Relaxed surfaces of Nd2MgTiO6 (P21/c)

Miller indices refer to the conventional cell with roughly a = 5.4 Å, b = 5.6 Å, c = 9.5 Å, beta = 125.0°. A slab's termination, or an adsorbate's site, needn't be the most stable one. Unless it was free, the lattice is the bulk crystal's, which may come from another functional.

A (010) slab (4 Mg, 8 Nd, 24 O and 4 Ti atoms), relaxed in r2SCAN:
40
Lattice="5.4618 0 0 -0.002 7.7824 0 0 0 26.3372" pbc="T T F"
O 0.823 3.76 8.013
O 1.054 0.12 8.052
O 3.205 1.866 8.691
Nd 0.161 5.778 8.763
Mg 2.599 3.789 8.958
O 2.459 5.876 9.04
Ti 2.597 0.13 9.069
Nd 0.017 1.979 9.13
O 4.299 7.447 9.997
O 4.36 4.21 10.147
O 1.697 0.41 10.638
O 1.61 3.531 10.706
Nd 2.872 5.813 11.426
O 4.992 2.001 11.606
Mg 5.451 0.028 11.715
Ti 0.009 3.849 11.734
O 0.491 5.799 11.786
Nd 2.7 1.982 12.159
O 3.918 4.245 12.89
O 3.822 7.428 12.938
O 1.188 0.354 13.448
O 1.092 3.536 13.399
Nd 5.43 5.873 14.178
O 3.223 1.908 14.551
Mg 2.719 3.919 14.623
Ti 2.739 7.74 14.603
O 2.26 5.892 14.732
Nd 0.142 1.922 14.911
O 4.34 7.422 15.631
O 4.427 4.301 15.699
O 1.63 0.319 16.19
O 1.569 3.556 16.34
Nd 2.747 5.87 17.207
O 5.191 1.984 17.297
Ti 5.327 4.021 17.268
Mg 5.329 7.68 17.379
Nd 2.893 1.886 17.574
O 0.473 5.757 17.646
O 3.784 4.011 18.285
O 3.553 7.651 18.324

A (010) slab with OH added as an adsorbate (1 H, 4 Mg, 8 Nd, 25 O and 4 Ti atoms, net moment 1 μB), relaxed in r2SCAN with the first 28 atoms held:
42
Lattice="5.4618 0 0 -0.002 7.7824 0 0 0 26.3372" pbc="T T F"
O 1.054 0.12 6.802
O 0.823 3.76 6.763
O 3.205 1.866 7.441
Nd 0.161 5.778 7.513
Mg 2.599 3.789 7.708
Ti 2.597 0.13 7.819
O 2.459 5.876 7.79
Nd 0.017 1.979 7.88
O 4.299 7.447 8.747
O 4.36 4.21 8.897
O 1.697 0.41 9.388
O 1.61 3.531 9.456
Nd 2.872 5.813 10.176
O 4.992 2.001 10.356
Mg 5.451 0.028 10.465
Ti 0.009 3.849 10.484
O 0.491 5.799 10.536
Nd 2.7 1.982 10.909
O 3.918 4.245 11.64
O 3.822 7.428 11.688
O 1.092 3.536 12.149
O 1.188 0.354 12.198
Nd 5.43 5.873 12.928
O 3.223 1.908 13.301
Mg 2.719 3.919 13.373
Ti 2.739 7.74 13.353
O 2.26 5.892 13.482
Nd 0.142 1.922 13.661
O 4.328 7.382 14.413
O 4.453 4.303 14.509
O 1.688 0.325 14.996
O 1.614 3.574 15.023
Nd 2.779 5.739 15.833
O 5.087 1.947 15.966
Mg 5.417 7.69 16.067
Ti 5.428 3.968 16.232
Nd 2.776 2.089 16.373
O 0.523 5.78 16.402
O 3.824 4.094 17.092
O 3.6 7.624 17.103
O 1.16 3.227 17.725
H 1.456 3.864 18.382

A (010) slab with OH added as an adsorbate (1 H, 4 Mg, 8 Nd, 25 O and 4 Ti atoms, net moment 1 μB), relaxed in r2SCAN with the first 28 atoms held:
42
Lattice="5.4618 0 0 -0.002 7.7824 0 0 0 26.3372" pbc="T T F"
O 1.054 0.12 6.802
O 0.823 3.76 6.763
O 3.205 1.866 7.441
Nd 0.161 5.778 7.513
Mg 2.599 3.789 7.708
Ti 2.597 0.13 7.819
O 2.459 5.876 7.79
Nd 0.017 1.979 7.88
O 4.299 7.447 8.747
O 4.36 4.21 8.897
O 1.697 0.41 9.388
O 1.61 3.531 9.456
Nd 2.872 5.813 10.176
O 4.992 2.001 10.356
Mg 5.451 0.028 10.465
Ti 0.009 3.849 10.484
O 0.491 5.799 10.536
Nd 2.7 1.982 10.909
O 3.918 4.245 11.64
O 3.822 7.428 11.688
O 1.092 3.536 12.149
O 1.188 0.354 12.198
Nd 5.43 5.873 12.928
O 3.223 1.908 13.301
Mg 2.719 3.919 13.373
Ti 2.739 7.74 13.353
O 2.26 5.892 13.482
Nd 0.142 1.922 13.661
O 4.418 4.337 14.45
O 4.323 7.411 14.458
O 1.653 0.329 14.915
O 1.593 3.564 15.081
Nd 2.734 5.782 15.863
O 5.13 2.047 15.977
Ti 5.303 4.009 16.029
Mg 0.162 7.781 16.341
Nd 2.807 1.93 16.374
O 0.524 5.713 16.413
O 3.75 7.58 16.94
O 3.763 4.046 17.046
O 1.368 0.737 17.801
H 1.592 0.232 18.585

A (010) slab with OH added as an adsorbate (1 H, 4 Mg, 8 Nd, 25 O and 4 Ti atoms, net moment 1 μB), relaxed in r2SCAN with the first 28 atoms held:
42
Lattice="5.4618 0 0 -0.002 7.7824 0 0 0 26.3372" pbc="T T F"
O 1.054 0.12 6.802
O 0.823 3.76 6.763
O 3.205 1.866 7.441
Nd 0.161 5.778 7.513
Mg 2.599 3.789 7.708
Ti 2.597 0.13 7.819
O 2.459 5.876 7.79
Nd 0.017 1.979 7.88
O 4.299 7.447 8.747
O 4.36 4.21 8.897
O 1.697 0.41 9.388
O 1.61 3.531 9.456
Nd 2.872 5.813 10.176
O 4.992 2.001 10.356
Mg 5.451 0.028 10.465
Ti 0.009 3.849 10.484
O 0.491 5.799 10.536
Nd 2.7 1.982 10.909
O 3.918 4.245 11.64
O 3.822 7.428 11.688
O 1.092 3.536 12.149
O 1.188 0.354 12.198
Nd 5.43 5.873 12.928
O 3.223 1.908 13.301
Mg 2.719 3.919 13.373
Ti 2.739 7.74 13.353
O 2.26 5.892 13.482
Nd 0.142 1.922 13.661
O 4.318 7.407 14.446
O 4.412 4.327 14.453
O 1.651 0.319 14.916
O 1.587 3.579 15.094
Nd 2.719 5.812 15.868
O 5.115 2.034 16
Ti 5.281 4.014 16.038
Mg 0.043 7.748 16.274
Nd 2.759 1.936 16.366
O 0.495 5.726 16.397
O 3.74 4.063 17.04
O 3.698 7.555 17.213
O 1.186 0.872 17.721
H 3.747 7.441 18.166

A (010) slab (4 Mg, 8 Nd, 24 O and 4 Ti atoms), relaxed in HSE06+D4 with the first 28 atoms held:
40
Lattice="5.4618 0 0 -0.002 7.7824 0 0 0 26.3372" pbc="T T F"
O 1.054 0.12 6.802
O 0.823 3.76 6.763
O 3.205 1.866 7.441
Nd 0.161 5.778 7.513
Mg 2.599 3.789 7.708
Ti 2.597 0.13 7.819
O 2.459 5.876 7.79
Nd 0.017 1.979 7.88
O 4.299 7.447 8.747
O 4.36 4.21 8.897
O 1.697 0.41 9.388
O 1.61 3.531 9.456
Nd 2.872 5.813 10.176
O 4.992 2.001 10.356
Mg 5.451 0.028 10.465
Ti 0.009 3.849 10.484
O 0.491 5.799 10.536
Nd 2.7 1.982 10.909
O 3.918 4.245 11.64
O 3.822 7.428 11.688
O 1.092 3.536 12.149
O 1.188 0.354 12.198
Nd 5.43 5.873 12.928
O 3.223 1.908 13.301
Mg 2.719 3.919 13.373
Ti 2.739 7.74 13.353
O 2.26 5.892 13.482
Nd 0.142 1.922 13.661
O 4.436 4.301 14.43
O 4.334 7.421 14.358
O 1.631 0.321 14.92
O 1.563 3.552 15.081
Nd 2.742 5.872 15.937
O 5.187 1.99 16.017
Ti 5.325 4.023 15.989
Mg 5.323 7.677 16.099
Nd 2.901 1.886 16.279
O 0.472 5.751 16.356
O 3.789 4.012 16.992
O 3.547 7.655 17.035

A (010) slab with OH added as an adsorbate (1 H, 4 Mg, 8 Nd, 25 O and 4 Ti atoms, net moment 1 μB), relaxed in HSE06+D4 with the first 28 atoms held:
42
Lattice="5.4618 0 0 -0.002 7.7824 0 0 0 26.3372" pbc="T T F"
O 1.054 0.12 6.802
O 0.823 3.76 6.763
O 3.205 1.866 7.441
Nd 0.161 5.778 7.513
Mg 2.599 3.789 7.708
Ti 2.597 0.13 7.819
O 2.459 5.876 7.79
Nd 0.017 1.979 7.88
O 4.299 7.447 8.747
O 4.36 4.21 8.897
O 1.697 0.41 9.388
O 1.61 3.531 9.456
Nd 2.872 5.813 10.176
O 4.992 2.001 10.356
Mg 5.451 0.028 10.465
Ti 0.009 3.849 10.484
O 0.491 5.799 10.536
Nd 2.7 1.982 10.909
O 3.918 4.245 11.64
O 3.822 7.428 11.688
O 1.092 3.536 12.149
O 1.188 0.354 12.198
Nd 5.43 5.873 12.928
O 3.223 1.908 13.301
Mg 2.719 3.919 13.373
Ti 2.739 7.74 13.353
O 2.26 5.892 13.482
Nd 0.142 1.922 13.661
O 4.319 7.376 14.398
O 4.457 4.306 14.494
O 1.691 0.328 14.977
O 1.61 3.578 15.01
Nd 2.773 5.723 15.806
O 5.083 1.95 15.939
Mg 5.422 7.686 16.034
Ti 5.428 3.97 16.202
Nd 2.781 2.096 16.332
O 0.527 5.771 16.366
O 3.832 4.091 17.053
O 3.601 7.616 17.076
O 1.162 3.225 17.683
H 1.46 3.847 18.347

A (010) slab with OH added as an adsorbate (1 H, 4 Mg, 8 Nd, 25 O and 4 Ti atoms, net moment 1 μB), relaxed in HSE06+D4 with the first 28 atoms held:
42
Lattice="5.4618 0 0 -0.002 7.7824 0 0 0 26.3372" pbc="T T F"
O 1.054 0.12 6.802
O 0.823 3.76 6.763
O 3.205 1.866 7.441
Nd 0.161 5.778 7.513
Mg 2.599 3.789 7.708
Ti 2.597 0.13 7.819
O 2.459 5.876 7.79
Nd 0.017 1.979 7.88
O 4.299 7.447 8.747
O 4.36 4.21 8.897
O 1.697 0.41 9.388
O 1.61 3.531 9.456
Nd 2.872 5.813 10.176
O 4.992 2.001 10.356
Mg 5.451 0.028 10.465
Ti 0.009 3.849 10.484
O 0.491 5.799 10.536
Nd 2.7 1.982 10.909
O 3.918 4.245 11.64
O 3.822 7.428 11.688
O 1.092 3.536 12.149
O 1.188 0.354 12.198
Nd 5.43 5.873 12.928
O 3.223 1.908 13.301
Mg 2.719 3.919 13.373
Ti 2.739 7.74 13.353
O 2.26 5.892 13.482
Nd 0.142 1.922 13.661
O 4.422 4.341 14.436
O 4.309 7.405 14.442
O 1.656 0.335 14.896
O 1.591 3.566 15.076
Nd 2.728 5.764 15.834
O 5.117 2.059 15.943
Ti 5.3 4.011 16.004
Mg 0.174 0.001 16.307
Nd 2.808 1.937 16.333
O 0.529 5.704 16.378
O 3.768 7.565 16.912
O 3.768 4.048 17.009
O 1.35 0.789 17.755
H 1.562 0.309 18.553
